Relaxed surfaces of PdPAs (P213)

Miller indices refer to the conventional cell with roughly a = 5.8 Å. A slab's termination, or an adsorbate's site, needn't be the most stable one. Unless it was free, the lattice is the bulk crystal's, which may come from another functional.

A (100) slab with NH3 added as an adsorbate (As8H3NP8Pd8), relaxed in r2SCAN with the first 16 atoms held:
28
Lattice="5.8846 0 0 0 5.8846 0 0 0 24.4382" pbc="T T F"
As 0.74 5.019 5.936
P 2.212 2.047 6.071
Pd 2.988 5.843 6.662
Pd 0.085 2.806 6.77
P 5.262 0.56 7.138
As 3.606 3.518 7.151
P 0.667 3.757 8.83
As 2.265 0.81 8.851
Pd 5.816 0.066 9.447
Pd 2.916 3.125 9.557
As 5.232 2.406 10.131
P 3.607 5.349 10.138
P 2.277 2.407 11.801
As 0.653 5.349 11.808
Pd 2.969 0.183 12.382
Pd 0.068 3.008 12.491
P 5.226 0.777 13.147
As 3.615 3.759 13.059
P 0.61 3.645 14.747
As 2.283 0.749 14.756
Pd 5.809 0.053 15.297
Pd 2.9 3.096 15.281
P 3.605 5.213 15.942
As 5.168 2.354 16.095
H 1.565 5.339 17.447
N 0.555 5.477 17.398
H 0.096 4.624 17.704
H 0.286 0.357 18.006
